Relaxed point defects in GeBi2S4 (R3m)

Each is one defect in a periodic cell, named by the atoms that it adds and removes. Nearby atoms may have rearranged, and its site needn't be the most stable one. Unless it was free, the lattice is the bulk crystal's, which may come from another functional.

One S vacancy (Bi14Ge7S27, charge +2), relaxed in r2SCAN+rVV10:
48
Lattice="-9.8317 -3.4058 0 -7.8654 6.8116 0 -1.9663 -1.1353 -12.8692" pbc="T T T"
S -9.983 -3.595 -11.852
S -11.546 -0.061 -11.89
S -7.748 0.113 -11.884
S -3.974 0.232 -11.875
S -9.785 3.263 -11.888
S -15.863 0.025 -11.849
S -11.813 -2.286 -9.008
S -7.878 -2.285 -9.029
S -13.765 1.145 -9.037
S -9.833 1.117 -9
S -5.914 1.109 -8.997
S -11.822 4.528 -9.033
S -7.904 4.535 -9.003
Bi -13.777 -1.131 -7.562
Bi -9.844 -1.15 -7.567
Bi -5.914 -1.146 -7.563
Bi -15.741 2.257 -7.563
Bi -11.8 2.263 -7.571
Bi -9.846 5.674 -7.565
Bi -7.867 2.27 -7.542
S -9.829 -3.428 -5.604
S -11.797 0.007 -5.603
S -7.86 -0.002 -5.598
S -3.994 0.047 -5.58
S -13.769 3.342 -5.58
S -9.801 3.432 -5.58
S -5.882 3.409 -5.626
Bi -11.784 -2.288 -3.784
Bi -7.859 -2.247 -3.779
Bi -13.741 1.145 -3.765
Bi -9.859 1.147 -3.783
Bi -5.902 1.131 -3.778
Bi -11.798 4.546 -3.8
Bi -7.864 4.558 -3.776
S -5.896 -1.093 -2.296
S -11.815 2.282 -2.283
S -9.797 5.672 -2.301
S -9.834 -1.116 -2.244
S -3.917 2.156 -2.153
S -15.631 2.355 -2.158
S -7.98 2.346 -2.145
Ge -7.773 -0.109 -0.109
Ge -11.759 0.099 -0.106
Ge -3.898 0.346 -0.1
Ge -9.532 3.196 -0.123
Ge -5.875 3.409 -0.138
Ge -7.964 6.769 -0.106
Ge -14.043 3.268 -0.036

One S vacancy (Bi14Ge7S27, charge -2), loosely relaxed in r2SCAN+rVV10:
48
Lattice="-9.8317 -3.4058 0 -7.8654 6.8116 0 -1.9663 -1.1353 -12.8692" pbc="T T T"
Ge -5.349 -1.256 -12.712
S -7.209 -0.117 -12.203
S -9.949 -3.455 -11.99
S -15.575 0.138 -12.013
S -11.794 0.151 -12.039
S -9.981 3.443 -11.798
S -13.703 3.462 -11.843
S -3.698 -0.086 -11.626
S -11.783 -2.29 -9.024
S -7.995 -2.266 -9.006
S -13.777 1.122 -9
S -9.9 1.111 -8.979
S -5.943 1.178 -9.023
S -11.87 4.538 -8.955
S -7.974 4.513 -9.035
Bi -7.918 2.295 -7.582
Bi -13.819 -1.102 -7.528
Bi -9.903 -1.15 -7.502
Bi -5.917 -1.11 -7.519
Bi -11.871 2.248 -7.459
Bi -15.819 2.314 -7.53
Bi -9.889 5.698 -7.525
S -9.857 -3.407 -5.654
S -4.018 -0.026 -5.684
S -13.895 3.434 -5.742
S -5.859 3.37 -5.716
S -11.857 0.03 -5.567
S -7.903 0.052 -5.583
S -9.867 3.435 -5.618
Bi -7.947 -2.215 -3.802
Bi -13.787 1.199 -3.832
Bi -9.896 1.157 -3.801
Bi -5.92 1.25 -3.804
Bi -11.802 4.713 -3.792
Bi -7.959 4.696 -3.719
Bi -2.087 -0.093 -2.404
S -5.967 -1.066 -2.323
S -11.835 2.284 -2.262
S -7.907 2.362 -2.295
S -9.718 -1.011 -2.164
S -15.769 2.368 -2.225
S -4.063 2.486 -2.245
Ge -8.071 -0.174 -0.386
Ge -5.479 3.237 -0.295
Ge -11.706 0.219 -0.207
Ge -13.781 3.496 -0.245
Ge -9.717 3.563 -0.218
Ge -7.924 6.649 -0.043

One Bi vacancy (Bi13Ge7S28, charge -3), loosely relaxed in r2SCAN+rVV10:
48
Lattice="-9.8317 -3.4058 0 -7.8654 6.8116 0 -1.9663 -1.1353 -12.8692" pbc="T T T"
S -9.762 -3.384 -11.891
S -15.727 0.037 -11.872
S -7.798 0.013 -11.886
S -3.9 -0.046 -11.893
S -11.844 0.052 -11.887
S -13.75 3.43 -11.854
S -9.826 3.373 -11.887
S -11.801 -2.305 -8.978
S -7.879 -2.259 -8.973
S -9.868 1.103 -8.978
S -5.886 1.099 -8.978
S -13.78 1.153 -8.962
S -11.806 4.521 -8.975
S -7.911 4.522 -8.972
Bi -13.796 -1.184 -7.47
Bi -9.843 -1.146 -7.524
Bi -5.893 -1.137 -7.488
Bi -15.695 2.27 -7.462
Bi -11.817 2.273 -7.476
Bi -7.904 2.3 -7.48
Bi -9.841 5.653 -7.477
S -13.771 3.398 -5.653
S -9.805 3.389 -5.651
S -5.905 3.408 -5.662
S -9.852 -3.412 -5.611
S -11.808 0.004 -5.612
S -7.86 -0.013 -5.621
S -3.947 0.023 -5.646
Bi -11.832 -2.393 -3.724
Bi -7.767 -2.216 -3.723
Bi -5.882 1.047 -3.748
Bi -13.702 1.223 -3.744
Bi -9.942 1.221 -3.725
Bi -7.979 4.567 -3.736
S -9.837 -1.126 -2.276
S -5.889 -1.109 -2.279
S -15.727 2.294 -2.259
S -11.82 2.326 -2.296
S -7.888 2.289 -2.258
S -3.935 2.272 -2.272
S -9.871 5.649 -2.284
Ge -7.889 6.784 -0.151
Ge -7.795 -0.013 -0.135
Ge -3.882 -0.018 -0.139
Ge -11.787 0.06 -0.143
Ge -13.747 3.44 -0.126
Ge -9.866 3.405 -0.134
Ge -5.881 3.415 -0.11

One Ge vacancy (Bi14Ge6S28, charge -2), loosely relaxed in r2SCAN+rVV10:
48
Lattice="-9.8317 -3.4058 0 -7.8654 6.8116 0 -1.9663 -1.1353 -12.8692" pbc="T T T"
Ge -13.928 -1.156 -12.839
S -7.827 -0.018 -11.871
S -9.496 -3.304 -11.769
S -11.803 -0.162 -11.787
S -15.78 0.127 -11.784
S -9.867 3.036 -11.777
S -13.6 3.403 -11.835
S -4.243 0.234 -11.659
S -11.799 4.534 -9.05
S -11.822 -2.291 -9.043
S -7.862 -2.274 -9.036
S -13.769 1.128 -9.034
S -9.829 1.099 -9.025
S -5.93 1.143 -9.031
S -7.892 4.552 -9.039
Bi -13.78 -1.145 -7.579
Bi -9.832 -1.144 -7.566
Bi -5.895 -1.129 -7.572
Bi -15.746 2.272 -7.588
Bi -11.793 2.274 -7.587
Bi -7.874 2.284 -7.552
Bi -9.85 5.684 -7.574
S -11.806 0.007 -5.656
S -7.875 0.001 -5.67
S -3.939 0.008 -5.657
S -5.897 3.422 -5.657
S -9.834 -3.422 -5.643
S -13.747 3.43 -5.643
S -9.847 3.403 -5.634
Bi -11.813 -2.266 -3.788
Bi -7.873 -2.259 -3.798
Bi -9.85 1.133 -3.78
Bi -5.914 1.148 -3.77
Bi -13.789 1.162 -3.783
Bi -11.781 4.563 -3.772
Bi -7.873 4.561 -3.775
S -9.842 -1.15 -2.283
S -5.91 -1.116 -2.283
S -15.747 2.314 -2.279
S -11.795 2.291 -2.301
S -7.883 2.299 -2.265
S -3.939 2.295 -2.279
S -9.805 5.731 -2.258
Ge -7.769 -0.15 -0.03
Ge -3.836 0.109 -0.004
Ge -9.71 3.189 -0.011
Ge -6.004 3.374 -0.021
Ge -13.661 3.524 -0.02

One Ge vacancy (Bi14Ge6S28, charge -1, atomic moments summing to 0.7 μB), loosely relaxed in r2SCAN+rVV10:
48
Lattice="-9.8317 -3.4058 0 -7.8654 6.8116 0 -1.9663 -1.1353 -12.8692" pbc="T T T"
Ge -15.538 2.352 -12.652
S -7.877 0.025 -11.89
S -9.488 -3.386 -11.809
S -11.72 -0.227 -11.793
S -15.691 0.199 -11.827
S -4.226 0.306 -11.765
S -9.957 3.067 -11.83
S -13.598 3.286 -11.806
S -11.811 -2.309 -9.037
S -7.864 -2.274 -9.017
S -13.759 1.124 -9.022
S -9.844 1.095 -9.016
S -5.95 1.157 -9.01
S -11.824 4.546 -9.047
S -7.895 4.546 -9.033
Bi -13.776 -1.137 -7.57
Bi -9.848 -1.135 -7.557
Bi -5.914 -1.126 -7.561
Bi -15.734 2.268 -7.579
Bi -11.803 2.272 -7.578
Bi -9.85 5.668 -7.575
Bi -7.885 2.282 -7.541
S -11.805 0.011 -5.652
S -5.895 3.403 -5.653
S -9.836 -3.434 -5.64
S -7.887 0.005 -5.648
S -3.932 0.009 -5.644
S -13.757 3.424 -5.645
S -9.839 3.401 -5.603
Bi -11.785 -2.271 -3.776
Bi -7.882 -2.264 -3.788
Bi -9.865 1.131 -3.771
Bi -5.908 1.14 -3.765
Bi -13.785 1.179 -3.777
Bi -11.783 4.554 -3.77
Bi -7.862 4.578 -3.768
S -9.832 -1.132 -2.276
S -5.904 -1.136 -2.284
S -15.717 2.318 -2.276
S -11.814 2.299 -2.292
S -7.873 2.289 -2.265
S -3.933 2.283 -2.275
S -9.806 5.71 -2.274
Ge -7.749 -0.169 -0.078
Ge -3.877 0.267 -0.065
Ge -6.154 3.38 -0.075
Ge -11.865 0.036 -0.049
Ge -9.758 3.13 -0.032

One interstitial S atom (Bi14Ge7S29, charge -2), loosely relaxed in r2SCAN+rVV10:
50
Lattice="-9.8317 -3.4058 0 -7.8654 6.8116 0 -1.9663 -1.1353 -12.8692" pbc="T T T"
S -14.099 3.289 -11.998
S -3.806 -0.022 -11.882
S -9.968 -3.468 -11.82
S -15.653 -0.06 -11.835
S -7.923 -0.091 -11.782
S -11.809 0.088 -11.793
S -9.752 3.419 -11.835
Bi -10.109 5.526 -9.775
S -12.493 4.105 -9.624
S -11.764 -1.931 -9.045
S -7.624 4.324 -9.009
S -7.936 -2.293 -8.859
S -5.79 1.112 -8.9
S -9.746 1.177 -8.887
S -13.745 1.123 -8.757
Bi -5.54 -1.197 -7.611
Bi -11.648 2.596 -7.579
Bi -15.799 2.271 -7.455
Bi -9.823 -1.153 -7.439
Bi -13.644 -1.126 -7.413
Bi -7.788 2.242 -7.422
S -10.702 5.3 -7.209
S -13.749 3.368 -5.552
S -9.921 -3.397 -5.492
S -7.815 -0.052 -5.451
S -11.778 0.057 -5.48
S -5.912 3.413 -5.45
S -9.727 3.15 -5.322
S -4.165 0.205 -5.191
Bi -7.93 -2.325 -3.789
Bi -11.81 4.577 -3.764
Bi -11.833 -2.242 -3.716
Bi -13.765 1.14 -3.716
Bi -7.933 4.538 -3.684
Bi -9.802 1.131 -3.623
Bi -5.964 1.174 -3.576
S -5.888 -1.167 -2.17
S -15.739 2.219 -2.18
S -11.811 2.329 -2.159
S -9.904 5.705 -2.186
S -9.788 -1.297 -2.119
S -3.949 2.329 -2.112
S -8.047 2.413 -1.979
Ge -9.818 -3.359 -0.273
Ge -13.911 3.278 -0.157
Ge -4.189 -0.177 -0.117
Ge -11.752 0.035 -0.073
Ge -9.838 3.382 -0.09
Ge -7.954 0.027 -0.017
Ge -5.836 3.346 -0.024

One interstitial Bi atom (Bi15Ge7S28, charge +5), relaxed in r2SCAN+rVV10:
50
Lattice="-9.8317 -3.4058 0 -7.8654 6.8116 0 -1.9663 -1.1353 -12.8692" pbc="T T T"
S -3.907 0.188 -12.194
S -9.766 3.551 -12.187
S -9.799 -3.512 -12.134
Ge -13.646 -1.056 -11.997
S -7.947 -0.139 -11.897
S -13.803 3.406 -11.889
S -15.57 -0.066 -11.837
S -11.794 0.028 -11.752
Bi -9.831 5.749 -10.605
S -7.862 -2.241 -9.022
S -13.809 1.139 -8.965
S -9.859 1.131 -9.031
S -5.93 1.161 -8.99
S -11.783 4.552 -8.874
S -7.936 4.616 -8.853
S -11.851 -2.291 -8.796
Bi -9.789 -1.101 -7.547
Bi -5.934 -1.085 -7.546
Bi -11.807 2.211 -7.526
Bi -7.91 2.233 -7.547
Bi -15.696 2.346 -7.521
Bi -13.862 -1.085 -7.441
Bi -9.872 5.692 -7.124
S -7.873 0.057 -5.604
S -13.766 3.393 -5.598
S -5.91 3.422 -5.567
S -9.856 -3.34 -5.509
S -11.799 0.006 -5.546
S -3.962 0.029 -5.519
S -9.856 3.386 -5.531
Bi -7.842 -2.227 -3.841
Bi -13.711 1.12 -3.832
Bi -7.87 4.512 -3.805
Bi -11.827 -2.253 -3.697
Bi -9.81 1.128 -3.725
Bi -5.89 1.185 -3.731
Bi -11.824 4.511 -3.74
S -9.797 -1.124 -2.272
S -15.721 2.309 -2.308
S -5.887 -1.086 -2.163
S -11.785 2.274 -2.207
S -7.825 2.31 -2.191
S -3.985 2.349 -2.178
S -9.843 5.637 -2.229
Ge -17.411 3.275 -0.807
Ge -7.927 -0.051 -0.209
Ge -4.218 -0.142 -0.249
Ge -5.792 3.086 -0.229
Ge -13.524 3.297 -0.226
Ge -9.942 3.587 -0.223

One interstitial Bi atom (Bi15Ge7S28, charge +3), loosely relaxed in r2SCAN+rVV10:
50
Lattice="-9.8317 -3.4058 0 -7.8654 6.8116 0 -1.9663 -1.1353 -12.8692" pbc="T T T"
S -3.813 -0.074 -12.187
S -9.76 3.533 -12.164
S -9.924 -3.427 -12.128
S -15.623 -0.05 -11.81
S -7.831 0.008 -11.82
S -11.785 0.117 -11.805
S -13.849 3.323 -11.784
Bi -9.819 5.69 -10.596
S -7.868 -2.275 -9.015
S -13.788 1.116 -8.99
S -9.843 1.124 -9.008
S -5.911 1.137 -8.996
S -11.832 -2.288 -8.804
S -11.784 4.54 -8.843
S -7.897 4.568 -8.81
Bi -13.849 -1.083 -7.475
Bi -9.775 -1.105 -7.515
Bi -5.963 -1.101 -7.536
Bi -11.807 2.184 -7.515
Bi -7.879 2.2 -7.516
Bi -15.654 2.321 -7.501
Bi -9.847 5.68 -7.115
S -11.787 -0.019 -5.599
S -7.857 0.015 -5.571
S -13.758 3.396 -5.596
S -9.848 3.381 -5.557
S -5.911 3.411 -5.568
S -9.816 -3.371 -5.541
S -3.976 0.014 -5.525
Bi -7.818 -2.238 -3.785
Bi -13.747 1.126 -3.798
Bi -7.856 4.522 -3.765
Bi -11.822 -2.236 -3.739
Bi -9.829 1.147 -3.733
Bi -5.926 1.168 -3.695
Bi -11.847 4.539 -3.724
S -9.798 -1.113 -2.277
S -15.702 2.277 -2.303
S -9.847 5.677 -2.283
S -5.872 -1.088 -2.182
S -11.8 2.268 -2.191
S -7.882 2.276 -2.181
S -3.962 2.317 -2.199
Ge -9.798 -3.412 -0.729
Ge -4.098 -0.161 -0.106
Ge -11.699 0.142 -0.12
Ge -7.902 0.217 -0.102
Ge -13.677 3.256 -0.109
Ge -5.678 3.321 -0.125
Ge -9.969 3.43 -0.107

One interstitial Ge atom (Bi14Ge8S28, charge +4), loosely relaxed in r2SCAN+rVV10:
50
Lattice="-9.8317 -3.4058 0 -7.8654 6.8116 0 -1.9663 -1.1353 -12.8692" pbc="T T T"
S -7.737 -0.055 -11.952
S -15.697 0.005 -11.983
S -9.922 -3.496 -11.911
S -3.954 -0.183 -11.857
S -11.763 0.156 -11.949
S -13.566 3.514 -11.903
S -9.977 3.541 -11.842
Ge -11.794 4.554 -11.051
S -11.82 -2.295 -9.028
S -7.864 -2.264 -9.03
S -13.748 1.079 -8.997
S -9.867 1.119 -9.012
S -5.97 1.12 -9.011
S -7.865 4.57 -9.014
S -11.824 4.535 -8.803
Bi -13.806 -1.191 -7.584
Bi -9.848 -1.149 -7.62
Bi -15.694 2.271 -7.59
Bi -7.902 2.313 -7.584
Bi -6.056 -1.055 -7.451
Bi -9.714 5.753 -7.455
Bi -11.805 2.102 -7.439
S -9.851 -3.398 -5.587
S -11.81 -0.016 -5.632
S -7.887 0.013 -5.639
S -3.932 -0.046 -5.568
S -13.764 3.396 -5.591
S -9.821 3.419 -5.56
S -5.893 3.418 -5.603
Bi -11.792 -2.291 -3.756
Bi -7.843 -2.235 -3.796
Bi -9.84 1.131 -3.78
Bi -5.924 1.14 -3.83
Bi -13.777 1.157 -3.787
Bi -7.871 4.531 -3.801
Bi -11.807 4.57 -3.816
S -9.818 -1.139 -2.252
S -5.902 -1.1 -2.266
S -7.878 2.267 -2.261
S -9.831 5.697 -2.303
S -11.772 2.205 -2.17
S -15.672 2.339 -2.197
S -4.016 2.312 -2.191
Ge -9.763 -3.324 -0.312
Ge -4.015 0.016 -0.345
Ge -9.74 3.316 -0.342
Ge -7.86 0.003 -0.18
Ge -11.724 0.336 -0.218
Ge -5.62 3.18 -0.228
Ge -14.053 3.325 -0.164

One interstitial Ge atom (Bi14Ge8S28, charge +2), loosely relaxed in r2SCAN+rVV10:
50
Lattice="-9.8317 -3.4058 0 -7.8654 6.8116 0 -1.9663 -1.1353 -12.8692" pbc="T T T"
S -3.711 -0.122 -12.053
S -9.78 3.628 -12.051
S -10.005 -3.5 -12.01
S -15.622 -0.05 -11.812
S -7.83 0.015 -11.83
S -11.772 0.119 -11.806
S -13.85 3.331 -11.797
Ge -9.787 5.674 -10.622
S -7.881 -2.273 -9.015
S -13.778 1.119 -8.986
S -9.848 1.141 -9.008
S -5.904 1.128 -8.995
S -11.826 -2.278 -8.875
S -11.787 4.543 -8.891
S -7.915 4.564 -8.878
Bi -5.932 -1.136 -7.553
Bi -13.793 -1.114 -7.494
Bi -9.829 -1.111 -7.536
Bi -11.807 2.24 -7.526
Bi -7.871 2.245 -7.537
Bi -15.704 2.295 -7.525
Bi -9.85 5.684 -7.272
S -11.786 -0.013 -5.604
S -7.856 0.011 -5.564
S -13.781 3.385 -5.603
S -9.843 3.408 -5.581
S -5.91 3.413 -5.581
S -9.816 -3.384 -5.546
S -3.967 0.012 -5.539
Bi -11.821 -2.246 -3.759
Bi -7.831 -2.248 -3.779
Bi -13.749 1.128 -3.775
Bi -11.838 4.536 -3.754
Bi -7.862 4.522 -3.777
Bi -9.833 1.159 -3.742
Bi -5.913 1.165 -3.707
S -9.809 -1.098 -2.281
S -15.705 2.257 -2.295
S -9.863 5.671 -2.276
S -5.866 -1.087 -2.194
S -11.807 2.279 -2.181
S -7.878 2.274 -2.189
S -3.94 2.308 -2.194
Ge -9.805 -3.406 -0.619
Ge -4.058 -0.134 -0.09
Ge -11.677 0.1 -0.091
Ge -7.911 0.167 -0.076
Ge -13.719 3.262 -0.088
Ge -5.715 3.357 -0.104
Ge -9.943 3.461 -0.082

S in place of one Bi atom (Bi13Ge7S29, charge +1), relaxed in r2SCAN+rVV10:
49
Lattice="-9.8317 -3.4058 0 -7.8654 6.8116 0 -1.9663 -1.1353 -12.8692" pbc="T T T"
Ge -9.608 -1.307 -12.586
S -11.497 -0.228 -12.117
S -15.66 -0.028 -11.962
S -3.969 0.039 -11.933
S -13.639 3.387 -11.864
S -9.796 3.619 -11.939
S -9.849 -3.428 -11.814
S -7.88 -0.123 -11.729
S -11.816 -2.303 -9.008
S -7.865 -2.333 -9.004
S -5.881 1.025 -9.036
S -13.757 1.146 -9.025
S -9.856 1.148 -9.036
S -11.804 4.522 -8.98
S -7.881 4.52 -9.005
Bi -13.791 -1.227 -7.574
Bi -9.821 -1.15 -7.595
Bi -7.922 2.27 -7.589
Bi -5.892 -1.142 -7.502
Bi -15.685 2.265 -7.542
Bi -11.838 2.282 -7.546
Bi -9.84 5.653 -7.522
S -3.967 0.008 -5.707
S -9.748 3.351 -5.708
S -9.782 -3.322 -5.611
S -11.802 -0.077 -5.596
S -7.888 -0.006 -5.587
S -13.777 3.364 -5.617
S -5.852 3.369 -5.454
Bi -11.907 -2.284 -3.95
Bi -13.796 1.229 -3.885
Bi -9.834 1.2 -3.887
Bi -7.921 4.536 -3.894
Bi -7.889 -2.222 -3.721
Bi -5.914 1.104 -3.681
S -11.616 4.472 -3.057
S -9.967 -1.141 -2.422
S -7.854 2.367 -2.355
S -15.753 2.248 -2.302
S -3.922 2.286 -2.308
S -11.695 2.568 -2.228
S -9.977 5.473 -2.196
S -6.592 -0.749 -1.711
Ge -11.818 -0.133 -0.258
Ge -9.904 -3.301 -0.198
Ge -3.972 -0.094 -0.151
Ge -13.608 3.365 -0.158
Ge -9.705 3.542 -0.136
Ge -5.898 3.523 -0.133

S in place of one Ge atom (Bi14Ge6S29, charge +2), loosely relaxed in r2SCAN+rVV10:
49
Lattice="-9.8317 -3.4058 0 -7.8654 6.8116 0 -1.9663 -1.1353 -12.8692" pbc="T T T"
S -11.729 -4.49 -12.639
S -15.578 -0.063 -11.9
S -3.556 -0.135 -11.854
S -7.899 -0.003 -11.925
S -11.774 0.201 -11.889
S -13.889 3.342 -11.888
S -9.789 3.722 -11.859
S -10.076 -3.562 -11.784
S -11.819 -2.26 -8.998
S -7.902 -2.294 -9.035
S -13.783 1.125 -9.005
S -9.86 1.133 -9.021
S -5.907 1.108 -9.033
S -11.828 4.514 -9.005
S -7.872 4.502 -9.004
Bi -13.783 -1.143 -7.553
Bi -5.924 -1.149 -7.558
Bi -15.749 2.265 -7.558
Bi -7.872 2.253 -7.556
Bi -9.844 5.666 -7.566
Bi -9.848 -1.133 -7.548
Bi -11.81 2.262 -7.545
S -9.842 -3.401 -5.562
S -11.802 -0.022 -5.601
S -7.873 -0.013 -5.568
S -3.937 -0.019 -5.596
S -13.778 3.408 -5.599
S -9.824 3.41 -5.612
S -5.914 3.403 -5.587
Bi -11.815 -2.253 -3.758
Bi -7.857 -2.272 -3.768
Bi -13.784 1.142 -3.773
Bi -9.84 1.13 -3.778
Bi -5.899 1.145 -3.778
Bi -7.88 4.529 -3.764
Bi -11.784 4.555 -3.781
S -9.823 -1.127 -2.268
S -15.741 2.262 -2.26
S -5.855 -1.1 -2.224
S -7.874 2.238 -2.22
S -11.808 2.277 -2.19
S -3.962 2.31 -2.227
S -9.832 5.698 -2.248
Ge -13.757 3.232 -0.16
Ge -5.735 3.397 -0.154
Ge -4.093 -0.142 -0.143
Ge -11.614 0.112 -0.145
Ge -7.944 0.182 -0.132
Ge -9.925 3.557 -0.138

Bi in place of one S atom (Bi15Ge7S27, charge -1), loosely relaxed in r2SCAN+rVV10:
49
Lattice="-9.8317 -3.4058 0 -7.8654 6.8116 0 -1.9663 -1.1353 -12.8692" pbc="T T T"
S -3.908 0.06 -11.903
S -13.764 3.401 -11.894
S -9.792 3.415 -11.895
S -9.849 -3.417 -11.836
S -15.736 0.005 -11.839
S -11.773 0.029 -11.823
S -7.778 0.009 -11.838
Bi -11.791 4.513 -9.689
S -11.794 -2.255 -8.971
S -7.93 -2.303 -9.004
S -13.839 1.095 -8.981
S -9.81 1.068 -8.991
S -5.919 1.158 -8.972
S -7.86 4.511 -8.961
Bi -5.876 -1.181 -7.659
Bi -11.804 2.296 -7.659
Bi -9.888 5.641 -7.606
Bi -9.831 -1.155 -7.504
Bi -13.778 -1.146 -7.495
Bi -15.744 2.261 -7.499
Bi -7.882 2.262 -7.496
S -3.933 0.004 -5.568
S -13.75 3.403 -5.599
S -9.851 3.413 -5.573
S -5.909 3.405 -5.615
S -9.785 -3.385 -5.494
S -11.806 -0.093 -5.505
S -7.926 0.061 -5.491
Bi -7.865 -2.259 -3.767
Bi -9.841 1.135 -3.759
Bi -13.765 1.164 -3.759
Bi -11.811 4.55 -3.767
Bi -11.801 -2.255 -3.748
Bi -5.903 1.138 -3.746
Bi -7.896 4.543 -3.748
S -9.807 -1.115 -2.214
S -5.869 -1.076 -2.218
S -15.726 2.293 -2.227
S -11.86 2.317 -2.217
S -7.869 2.271 -2.227
S -3.942 2.31 -2.216
S -9.832 5.623 -2.229
Ge -9.798 -3.387 -0.131
Ge -7.85 0.017 -0.058
Ge -3.931 0.026 -0.136
Ge -11.777 0.062 -0.086
Ge -13.816 3.39 -0.08
Ge -9.827 3.385 -0.119
Ge -5.837 3.374 -0.094

Bi in place of one Ge atom (Bi15Ge6S28, charge +3), loosely relaxed in r2SCAN+rVV10:
49
Lattice="-9.8317 -3.4058 0 -7.8654 6.8116 0 -1.9663 -1.1353 -12.8692" pbc="T T T"
Ge -11.858 2.251 -12.049
S -9.633 -3.35 -11.902
S -15.79 -0.06 -11.889
S -7.699 -0.05 -11.915
S -11.82 0.112 -11.859
S -4.03 0.221 -11.836
S -9.953 3.271 -11.773
S -13.696 3.365 -11.848
S -11.814 -2.296 -9.024
S -7.877 -2.282 -9.006
S -13.795 1.123 -8.983
S -9.845 1.112 -8.983
S -5.938 1.126 -9.007
S -11.827 4.535 -8.984
S -7.902 4.536 -9.025
Bi -13.778 -1.15 -7.562
Bi -9.846 -1.148 -7.564
Bi -5.925 -1.133 -7.556
Bi -15.753 2.258 -7.568
Bi -7.874 2.275 -7.57
Bi -9.86 5.683 -7.561
Bi -11.816 2.256 -7.525
S -9.859 -3.399 -5.579
S -11.812 -0.003 -5.6
S -7.89 0.013 -5.601
S -3.935 -0.02 -5.598
S -13.758 3.393 -5.581
S -9.866 3.388 -5.557
S -5.884 3.415 -5.614
Bi -11.814 -2.29 -3.824
Bi -7.867 -2.253 -3.819
Bi -13.732 1.148 -3.817
Bi -9.835 1.176 -3.797
Bi -5.935 1.157 -3.812
Bi -11.816 4.543 -3.787
Bi -7.856 4.521 -3.817
S -15.718 2.303 -2.255
S -11.793 2.299 -2.266
S -7.88 2.284 -2.272
S -9.792 5.679 -2.27
S -9.842 -1.185 -2.236
S -5.944 -1.079 -2.233
S -3.972 2.284 -2.206
Bi -9.87 -3.269 -0.183
Ge -7.592 -0.045 -0.233
Ge -11.913 0.134 -0.181
Ge -3.836 0.16 -0.216
Ge -5.792 3.235 -0.212
Ge -13.751 3.259 -0.2

Bi in place of one Ge atom (Bi15Ge6S28, charge +1), relaxed in r2SCAN+rVV10:
49
Lattice="-9.8317 -3.4058 0 -7.8654 6.8116 0 -1.9663 -1.1353 -12.8692" pbc="T T T"
S -9.7 -3.311 -11.754
S -15.689 0.017 -11.794
S -11.8 0.028 -11.795
S -7.853 0.009 -11.798
S -13.75 3.391 -11.793
S -4.036 0.072 -11.735
S -9.802 3.283 -11.738
S -11.813 -2.296 -9.022
S -7.873 -2.279 -9.012
S -13.777 1.122 -9.027
S -9.843 1.11 -9.019
S -5.924 1.126 -9.021
S -11.809 4.525 -9.027
S -7.882 4.536 -9.021
Bi -13.78 -1.141 -7.577
Bi -9.837 -1.147 -7.566
Bi -5.902 -1.136 -7.567
Bi -15.736 2.26 -7.573
Bi -11.807 2.26 -7.58
Bi -7.877 2.265 -7.568
Bi -9.846 5.671 -7.562
S -9.838 -3.411 -5.634
S -11.816 0.01 -5.62
S -7.877 -0.001 -5.637
S -3.936 -0.003 -5.631
S -13.752 3.414 -5.618
S -9.841 3.385 -5.612
S -5.898 3.41 -5.634
Bi -11.81 -2.263 -3.818
Bi -7.871 -2.262 -3.815
Bi -13.768 1.131 -3.803
Bi -5.906 1.144 -3.799
Bi -9.834 1.153 -3.797
Bi -7.868 4.545 -3.815
Bi -11.813 4.552 -3.801
S -9.834 -1.151 -2.277
S -5.904 -1.119 -2.284
S -15.752 2.3 -2.277
S -11.8 2.287 -2.283
S -7.865 2.29 -2.282
S -3.938 2.283 -2.284
S -9.812 5.709 -2.282
Ge -11.825 0.06 -0.052
Ge -7.847 0.072 -0.061
Ge -13.687 3.414 -0.053
Ge -9.848 3.356 -0.051
Ge -5.844 3.371 -0.05
Bi -9.82 -3.393 -0.018
Ge -3.978 -0.014 -0.047

Ge in place of one S atom (Bi14Ge8S27, charge -2), loosely relaxed in r2SCAN+rVV10:
49
Lattice="-9.8317 -3.4058 0 -7.8654 6.8116 0 -1.9663 -1.1353 -12.8692" pbc="T T T"
S -9.746 -3.43 -11.882
S -11.785 -0.076 -11.866
S -15.702 -0.008 -11.864
S -7.877 0.057 -11.854
S -3.891 -0.019 -11.77
S -9.852 3.44 -11.789
S -13.698 3.465 -11.78
S -11.749 -2.319 -9.034
S -7.892 -2.286 -9.018
S -13.79 1.116 -9.046
S -9.854 1.108 -9.03
S -5.924 1.112 -9.025
S -7.924 4.497 -9.031
S -11.819 4.597 -9.013
Bi -9.849 -1.159 -7.558
Bi -13.785 -1.135 -7.566
Bi -5.889 -1.137 -7.55
Bi -11.812 2.256 -7.552
Bi -7.894 2.274 -7.567
Bi -15.743 2.258 -7.548
Bi -9.839 5.674 -7.546
S -3.955 0.001 -5.671
S -11.814 0.107 -5.739
S -5.832 3.342 -5.748
S -13.841 3.357 -5.732
S -9.841 3.376 -5.674
S -9.826 -3.397 -5.649
S -7.879 0 -5.615
Bi -13.788 1.144 -3.851
Bi -7.857 -2.265 -3.816
Bi -9.866 1.139 -3.836
Bi -5.914 1.168 -3.825
Bi -11.726 4.607 -3.656
Bi -11.811 -2.357 -3.636
Bi -7.967 4.6 -3.635
S -9.786 -1.114 -2.287
S -5.922 -1.087 -2.281
S -11.824 2.246 -2.291
S -7.889 2.246 -2.278
S -15.7 2.31 -2.266
S -3.987 2.322 -2.277
Ge -9.847 5.7 -1.921
Ge -11.742 -0.023 -0.076
Ge -7.85 0 -0.083
Ge -13.743 3.414 -0.082
Ge -5.889 3.388 -0.077
Ge -9.819 3.528 -0.052
Ge -7.907 6.768 -0.051
Ge -3.819 -0.023 -0.038
